Relaxed surfaces of CoAl (Pm-3m)

Miller indices refer to the conventional cell with roughly a = 2.8 Å. A slab's termination, or an adsorbate's site, needn't be the most stable one. Unless it was free, the lattice is the bulk crystal's, which may come from another functional.

A (100) slab (12 Al and 12 Co atoms), relaxed in RPBE:
24
Lattice="5.7479 0 0 0 5.7479 0 0 0 22.6418" pbc="T T F"
Al 1.437 4.311 7.155
Al 4.311 4.311 7.155
Co 0 0.032 8.449
Co 2.874 0.032 8.449
Co 0 2.842 8.449
Co 2.874 2.842 8.449
Al 1.437 1.437 9.86
Al 4.311 1.437 9.86
Al 1.437 4.311 9.866
Al 4.311 4.311 9.866
Co 0 0 11.321
Co 2.874 0 11.321
Co 0 2.874 11.321
Co 2.874 2.874 11.321
Al 1.437 1.437 12.776
Al 4.311 1.437 12.776
Al 1.437 4.311 12.782
Al 4.311 4.311 12.782
Co 0 2.906 14.193
Co 2.874 2.906 14.193
Co 0 5.716 14.193
Co 2.874 5.716 14.193
Al 1.437 1.437 15.487
Al 4.311 1.437 15.487

A (100) slab with Cl added as an adsorbate (12 Al, 1 Cl and 12 Co atoms), relaxed in RPBE with the first 14 atoms held:
25
Lattice="5.7479 0 0 0 5.7479 0 0 0 22.6418" pbc="T T F"
Al 1.437 4.311 5.905
Al 4.311 4.311 5.905
Co 0 0.032 7.199
Co 2.874 0.032 7.199
Co 0 2.842 7.199
Co 2.874 2.842 7.199
Al 1.437 1.437 8.61
Al 4.311 1.437 8.61
Al 1.437 4.311 8.616
Al 4.311 4.311 8.616
Co 0 0 10.071
Co 2.874 0 10.071
Co 0 2.874 10.071
Co 2.874 2.874 10.071
Al 1.442 1.437 11.537
Al 4.306 1.437 11.537
Al 1.464 4.311 11.543
Al 4.284 4.311 11.543
Co 0 2.918 12.907
Co 0 5.703 12.907
Co 2.874 0.001 12.974
Co 2.874 2.872 12.975
Al 1.407 1.436 14.304
Al 4.341 1.437 14.304
Cl 0.002 1.43 16.275

A (100) slab with Cl added as an adsorbate (12 Al, 1 Cl and 12 Co atoms), relaxed in RPBE with the first 14 atoms held:
25
Lattice="5.7479 0 0 0 5.7479 0 0 0 22.6418" pbc="T T F"
Al 1.437 4.311 5.905
Al 4.311 4.311 5.905
Co 0 0.032 7.199
Co 2.874 0.032 7.199
Co 0 2.842 7.199
Co 2.874 2.842 7.199
Al 1.437 1.437 8.61
Al 4.311 1.437 8.61
Al 1.437 4.311 8.616
Al 4.311 4.311 8.616
Co 0 0 10.071
Co 2.874 0 10.071
Co 0 2.874 10.071
Co 2.874 2.874 10.071
Al 1.437 1.437 11.545
Al 4.311 1.437 11.52
Al 1.439 4.311 11.538
Al 4.309 4.311 11.553
Co 0.013 2.893 12.938
Co 2.86 2.89 12.941
Co 0.013 5.729 12.938
Co 2.86 5.732 12.941
Al 4.312 1.437 14.213
Al 1.437 1.437 14.408
Cl 1.359 1.437 16.57

A (100) slab with OH added as an adsorbate (12 Al, 12 Co, 1 H and 1 O atoms), relaxed in RPBE with the first 14 atoms held:
26
Lattice="5.7479 0 0 0 5.7479 0 0 0 22.6418" pbc="T T F"
Al 1.437 4.311 5.905
Al 4.311 4.311 5.905
Co 0 0.032 7.199
Co 2.874 0.032 7.199
Co 0 2.842 7.199
Co 2.874 2.842 7.199
Al 1.437 1.437 8.61
Al 4.311 1.437 8.61
Al 1.437 4.311 8.616
Al 4.311 4.311 8.616
Co 0 0 10.071
Co 2.874 0 10.071
Co 0 2.874 10.071
Co 2.874 2.874 10.071
Al 1.429 1.438 11.542
Al 4.319 1.438 11.542
Al 1.397 4.309 11.537
Al 4.351 4.309 11.537
Co 2.874 2.932 12.888
Co 2.874 5.676 12.87
Co 0 0.008 12.994
Co 0 2.874 12.994
Al 1.502 1.446 14.305
Al 4.246 1.446 14.305
O 2.874 1.328 15.713
H 2.874 0.545 16.295

A (100) slab with OH added as an adsorbate (12 Al, 12 Co, 1 H and 1 O atoms), relaxed in RPBE with the first 14 atoms held:
26
Lattice="5.7479 0 0 0 5.7479 0 0 0 22.6418" pbc="T T F"
Al 1.437 4.311 5.905
Al 4.311 4.311 5.905
Co 0 0.032 7.199
Co 2.874 0.032 7.199
Co 0 2.842 7.199
Co 2.874 2.842 7.199
Al 1.437 1.437 8.61
Al 4.311 1.437 8.61
Al 1.437 4.311 8.616
Al 4.311 4.311 8.616
Co 0 0 10.071
Co 2.874 0 10.071
Co 0 2.874 10.071
Co 2.874 2.874 10.071
Al 1.437 1.439 11.546
Al 4.311 1.436 11.519
Al 1.438 4.308 11.533
Al 4.31 4.314 11.556
Co 0.013 2.894 12.937
Co 2.861 2.892 12.939
Co 0.025 5.729 12.939
Co 2.849 5.729 12.94
Al 4.312 1.425 14.199
Al 1.437 1.441 14.43
O 1.398 1.424 16.182
H 1.438 2.247 16.689
